Relaxed surfaces of H3Pd2Li3 (I4/mmm)

Miller indices refer to the conventional cell with roughly a = 3.0 Å, c = 17.8 Å. A slab's termination, or an adsorbate's site, needn't be the most stable one. Unless it was free, the lattice is the bulk crystal's, which may come from another functional.

A (001) slab (6 H, 6 Li and 4 Pd atoms), relaxed in r2SCAN:
16
Lattice="3.0174 0 0 0 3.0174 0 0 0 29.7698" pbc="T T F"
H 0 0 7.142
Li 1.509 1.509 7.336
Pd 0 0 8.829
H 0 0 10.539
Li 1.509 1.509 10.552
Pd 0 0 12.254
Li 1.509 1.509 13.801
H 0 0 13.942
H 1.509 1.509 15.827
Li 0 0 15.969
Pd 1.509 1.509 17.515
Li 0 0 19.218
H 1.509 1.509 19.231
Pd 1.509 1.509 20.941
Li 0 0 22.434
H 1.509 1.509 22.628

A (118) slab (21 H, 21 Li and 14 Pd atoms), relaxed in r2SCAN:
56
Lattice="4.2673 0 0 2.1336 12.1765 0 0 0 28.1805" pbc="T T F"
H 4.267 10.471 7.485
Li 2.134 10.715 7.517
Pd 4.267 11.708 8.621
H 2.134 8.843 8.865
Li 4.267 9.081 8.901
H 2.134 1.235 8.984
Li 4.267 0.946 9.254
Pd 2.134 10.074 10.017
H 4.267 7.217 10.185
Li 2.134 7.418 10.289
Pd 2.134 1.477 10.702
H 2.134 11.598 10.724
Li 4.267 11.102 11.17
Pd 4.267 8.375 11.408
H 2.134 5.659 11.612
Li 4.267 5.77 11.697
Li 4.267 2.501 11.804
H 2.134 2.518 12.008
Pd 2.134 12.146 12.311
H 4.267 9.569 12.612
Li 2.134 9.497 12.663
Pd 2.134 6.765 12.836
H 4.267 4.067 12.974
Li 2.134 4.099 13.124
Li 2.134 1.065 13.352
H 4.267 1.031 13.612
Pd 4.267 10.647 13.917
H 2.134 7.903 14.09
Li 4.267 7.903 14.09
Pd 4.267 5.158 14.263
H 2.134 2.599 14.569
Li 4.267 2.565 14.828
Li 2.134 11.707 15.056
H 4.267 11.739 15.206
Pd 2.134 9.041 15.344
Li 2.134 6.309 15.518
H 4.267 6.236 15.568
Pd 2.134 3.66 15.869
H 4.267 1.111 16.172
Li 2.134 1.128 16.377
Li 4.267 10.036 16.484
H 2.134 10.147 16.568
Pd 4.267 7.431 16.772
Li 4.267 4.703 17.011
Pd 4.267 2.153 17.478
H 2.134 4.207 17.457
Li 2.134 8.388 17.891
H 4.267 8.588 17.996
Pd 2.134 5.732 18.163
Li 2.134 2.683 18.926
H 4.267 2.394 19.196
Li 4.267 6.725 19.279
H 2.134 6.962 19.315
Pd 4.267 4.098 19.56
Li 2.134 5.091 20.664
H 4.267 5.335 20.695

A (118) slab (33 H, 33 Li and 22 Pd atoms), relaxed in r2SCAN:
88
Lattice="4.2673 0 0 2.1336 12.1765 0 0 0 34.2678" pbc="T T F"
H 4.267 10.534 7.468
Li 2.134 10.789 7.488
Pd 4.267 11.762 8.61
H 2.134 8.817 8.83
Li 4.267 9.102 8.85
H 2.134 1.291 8.973
Li 4.267 1.001 9.263
Pd 2.134 10.065 9.96
H 4.267 7.182 10.205
Li 2.134 7.403 10.284
Pd 2.134 1.558 10.689
H 2.134 11.583 10.683
Li 4.267 11.153 11.111
Pd 4.267 8.385 11.376
H 2.134 5.654 11.691
Li 4.267 2.582 11.811
Li 4.267 5.813 11.758
H 2.134 2.61 11.997
Pd 4.267 0.05 12.234
H 4.267 9.622 12.523
Li 2.134 9.544 12.601
Pd 2.134 6.813 12.875
H 4.267 4.076 13.134
Li 2.134 4.177 13.187
Li 2.134 1.127 13.32
H 4.267 1.152 13.521
Pd 4.267 10.713 13.81
H 2.134 8.012 14.079
Li 4.267 7.994 14.083
Pd 4.267 5.241 14.354
H 2.134 2.557 14.722
Li 4.267 2.641 14.842
Li 2.134 11.791 14.862
H 4.267 11.867 15.032
Pd 2.134 9.174 15.311
Li 2.134 6.442 15.591
H 4.267 6.433 15.575
Pd 2.134 3.729 15.908
H 4.267 1.03 16.261
Li 2.134 1.127 16.376
Li 4.267 10.243 16.384
H 2.134 10.336 16.511
Pd 4.267 7.621 16.807
H 2.134 4.912 17.134
Li 4.267 4.912 17.134
Pd 4.267 2.203 17.461
H 4.267 11.664 17.756
Li 2.134 8.697 17.892
Li 2.134 11.757 17.884
H 4.267 8.794 18.007
Pd 2.134 6.094 18.36
Li 2.134 3.381 18.676
H 4.267 3.39 18.692
Pd 2.134 0.65 18.957
H 2.134 10.134 19.236
Li 4.267 7.183 19.425
Li 4.267 10.209 19.406
H 2.134 7.267 19.546
Pd 4.267 4.583 19.914
H 2.134 1.812 20.189
Li 4.267 1.83 20.185
Pd 2.134 11.288 20.457
H 4.267 8.671 20.747
Li 2.134 8.697 20.947
Li 2.134 5.647 21.081
H 4.267 5.747 21.134
Pd 2.134 3.011 21.393
H 4.267 0.202 21.744
Li 2.134 0.279 21.666
Pd 4.267 9.774 22.034
H 2.134 7.213 22.271
Li 4.267 4.011 22.51
Li 4.267 7.242 22.457
H 2.134 4.17 22.577
Pd 4.267 1.439 22.892
Li 2.134 10.848 23.157
Pd 2.134 8.266 23.579
H 4.267 10.417 23.585
Li 2.134 2.421 23.984
H 4.267 2.642 24.063
Pd 4.267 11.935 24.308
Li 4.267 8.823 25.005
H 2.134 8.532 25.294
Li 4.267 0.722 25.418
H 2.134 1.007 25.438
Pd 2.134 10.238 25.658
Li 4.267 11.211 26.78
H 2.134 11.466 26.799

A (114) slab (18 H, 18 Li and 12 Pd atoms), relaxed in r2SCAN:
48
Lattice="4.2673 0 0 2.1336 9.6767 0 0 0 26.8556" pbc="T T F"
Li 4.267 3.511 7.241
H 2.134 3.339 7.297
H 2.134 6.569 7.928
Pd 2.134 4.851 8.007
Li 4.267 6.296 8.433
H 4.267 2.139 8.996
Li 2.134 2.383 9.024
Pd 2.134 7.463 9.392
Pd 4.267 3.614 9.791
Li 4.267 8.839 10.116
H 2.134 8.9 10.26
H 4.267 5.116 10.54
Li 2.134 5.106 10.582
H 2.134 1.039 10.872
Li 4.267 1.162 10.856
Pd 4.267 6.577 11.353
Pd 2.134 2.535 11.667
Li 2.134 7.922 12.013
H 4.267 8.076 12.118
H 2.134 4.041 12.48
Li 4.267 4.064 12.471
H 4.267 0.062 12.828
Li 2.134 0.189 12.911
Pd 2.134 5.559 13.283
Pd 4.267 1.563 13.572
Li 4.267 6.933 13.945
H 2.134 7.06 14.027
Li 2.134 3.058 14.385
H 4.267 3.08 14.375
H 4.267 8.723 14.737
Li 2.134 8.876 14.843
Pd 4.267 4.587 15.188
Pd 2.134 0.545 15.503
Li 2.134 5.959 15.999
H 4.267 6.082 15.984
H 2.134 2.005 16.315
Li 4.267 2.015 16.274
H 2.134 7.898 16.595
Li 4.267 7.959 16.74
Pd 2.134 3.507 17.065
Pd 2.134 9.336 17.463
Li 4.267 4.739 17.832
H 2.134 4.982 17.86
Li 2.134 0.825 18.423
Pd 4.267 2.271 18.849
H 4.267 0.552 18.927
Li 2.134 3.61 19.615
H 4.267 3.783 19.559

A (116) slab (18 H, 18 Li and 12 Pd atoms), relaxed in r2SCAN:
48
Lattice="4.2673 0 0 0 10.7889 0 0 0 26.905" pbc="T T F"
H 0 0.988 7.402
Li 2.134 1.224 7.386
Pd 0 2.369 8.348
H 0 4.097 8.507
Li 2.134 3.827 8.844
H 2.134 10.343 8.964
Li 0 10.578 8.983
Pd 2.134 0.926 9.944
Pd 0 4.62 10.156
H 2.134 2.516 10.486
H 0 8.942 10.53
Li 2.134 9.123 10.568
Li 0 2.134 10.95
Li 2.134 5.796 11.102
H 0 5.84 11.297
Pd 0 10.237 11.573
Pd 2.134 3.345 11.947
H 2.134 7.517 12.077
Li 0 7.594 12.176
Li 2.134 0.728 12.648
H 0 0.797 12.605
Li 0 4.567 12.831
H 2.134 4.588 13.074
Pd 2.134 8.795 13.176
Pd 0 2.052 13.729
H 0 6.259 13.831
Li 2.134 6.28 14.074
Li 0 10.119 14.257
H 2.134 10.051 14.3
Li 2.134 3.253 14.729
H 0 3.33 14.828
Pd 0 7.502 14.958
Pd 2.134 0.61 15.332
H 2.134 5.007 15.608
Li 0 5.051 15.803
Li 2.134 8.714 15.955
Li 0 1.724 16.337
H 2.134 1.905 16.375
H 0 8.331 16.419
Pd 2.134 6.227 16.749
Pd 0 9.921 16.961
Li 2.134 0.269 17.922
H 0 0.504 17.941
Li 0 7.02 18.061
H 2.134 6.75 18.398
Pd 2.134 8.478 18.557
Li 0 9.624 19.519
H 2.134 9.859 19.503

A (116) slab (27 H, 27 Li and 18 Pd atoms), relaxed in r2SCAN:
72
Lattice="4.2673 0 0 0 10.7889 0 0 0 32.0576" pbc="T T F"
H 0 1.016 7.394
Li 2.134 1.258 7.359
Pd 0 2.392 8.347
H 0 4.123 8.496
Li 2.134 3.849 8.853
H 2.134 10.303 8.947
Li 0 10.568 8.953
Pd 2.134 0.903 9.902
Pd 0 4.66 10.142
H 2.134 2.472 10.494
H 0 8.911 10.576
Li 2.134 9.139 10.591
Li 0 2.154 10.913
Li 2.134 5.86 11.099
H 0 5.898 11.276
Pd 0 10.243 11.57
Pd 2.134 3.409 11.885
H 2.134 7.521 12.213
Li 0 7.654 12.223
H 0 0.829 12.552
Li 2.134 0.773 12.605
Li 0 4.625 12.805
H 2.134 4.681 12.999
Pd 2.134 8.861 13.24
Pd 0 2.109 13.643
H 0 6.233 13.987
Li 2.134 6.348 14.078
Li 0 10.225 14.294
H 2.134 10.21 14.288
Li 2.134 3.325 14.537
H 0 3.425 14.68
Pd 0 7.573 14.983
Pd 2.134 0.777 15.334
H 2.134 4.939 15.703
Li 0 5.049 15.803
H 0 8.919 16.029
Li 2.134 8.919 16.029
Li 0 2.001 16.255
H 2.134 2.111 16.355
Pd 2.134 6.273 16.724
Pd 0 10.265 17.075
H 0 3.624 17.378
Li 2.134 3.724 17.521
Li 0 7.614 17.763
H 2.134 7.629 17.769
Li 2.134 0.701 17.98
H 0 0.816 18.071
Pd 0 4.941 18.415
Pd 2.134 8.977 18.818
H 2.134 2.369 19.059
Li 0 2.425 19.252
H 0 6.22 19.506
Li 2.134 6.277 19.452
Li 0 10.185 19.835
H 2.134 10.318 19.845
Pd 2.134 3.641 20.173
Pd 0 7.596 20.488
H 0 1.151 20.781
Li 2.134 1.19 20.959
Li 0 4.896 21.145
Li 2.134 8.699 21.467
H 0 8.928 21.482
H 2.134 4.577 21.563
Pd 0 2.389 21.916
Pd 2.134 6.147 22.156
Li 0 7.27 23.104
H 2.134 7.536 23.111
Li 2.134 3.201 23.205
H 0 2.926 23.562
Pd 0 4.658 23.711
Li 2.134 5.792 24.699
H 0 6.034 24.664

A (310) slab (33 H, 33 Li and 22 Pd atoms), relaxed in r2SCAN:
88
Lattice="9.5419 0 0 4.7709 8.685 0 0 0 23.8219" pbc="T T F"
Li 4.794 0 7.147
H 9.54 0 7.156
Pd 9.516 1.706 7.186
Li 4.917 3.356 7.198
H 9.638 3.383 7.203
H 4.867 5.302 7.203
Li 9.688 5.329 7.198
Pd 4.745 6.979 7.186
H 6.718 0 7.328
Pd 6.658 1.564 8.039
Pd 11.429 7.121 8.039
Li 1.784 0 8.076
Li 1.825 3.242 8.121
Li 6.596 5.443 8.121
H 6.612 3.256 8.174
H 11.383 5.429 8.174
H 3.72 3.382 8.842
H 8.491 5.303 8.842
H 3.713 0 8.909
Li 8.6 0 8.987
Pd 3.784 1.707 8.957
Li 8.523 3.218 8.964
Li 3.752 5.467 8.964
Pd 8.554 6.978 8.957
Li 5.73 0 9.964
Pd 0.948 1.717 9.997
Li 5.748 3.198 9.983
H 10.501 3.42 10.016
H 5.73 5.265 10.016
Li 10.519 5.487 9.983
Pd 5.719 6.968 9.997
H 0.94 0 10.069
H 7.631 0 10.902
H 7.64 3.403 10.946
H 12.411 5.282 10.946
Li 2.84 0 10.962
Pd 7.644 1.704 10.965
Li 2.84 3.255 10.962
Li 7.611 5.43 10.962
Pd 12.415 6.981 10.965
Li 0 0 11.911
H 4.771 0 11.911
Pd 4.771 1.706 11.911
Li 9.542 3.262 11.911
H 4.771 3.383 11.911
H 9.542 5.302 11.911
Li 4.771 5.423 11.911
Pd 9.542 6.979 11.911
H 1.911 0 12.92
Li 6.702 0 12.86
Pd 1.898 1.704 12.857
Li 6.702 3.255 12.86
H 1.902 3.403 12.876
H 6.673 5.282 12.876
Li 11.473 5.43 12.86
Pd 6.669 6.981 12.857
H 8.601 0 13.753
Pd 8.594 1.717 13.825
Li 3.794 3.198 13.839
H 8.583 3.42 13.806
H 3.812 5.265 13.806
Li 8.565 5.487 13.839
Pd 13.365 6.968 13.825
Li 3.812 0 13.858
Li 0.942 0 14.835
H 5.829 0 14.913
Pd 5.758 1.707 14.865
Li 10.56 3.218 14.858
Li 5.789 5.467 14.858
Pd 10.529 6.978 14.865
H 5.822 3.382 14.98
H 10.593 5.303 14.98
H 2.93 3.256 15.648
H 7.701 5.429 15.648
Li 7.758 0 15.746
Li 7.717 3.242 15.701
Li 12.488 5.443 15.701
Pd 2.884 1.564 15.782
Pd 7.655 7.121 15.782
H 2.823 0 16.494
Pd 9.568 1.706 16.636
Li 4.625 3.356 16.624
H 9.446 3.383 16.619
H 4.675 5.302 16.619
Li 9.396 5.329 16.624
Pd 4.797 6.979 16.636
H 0.002 0 16.666
Li 4.748 0 16.675
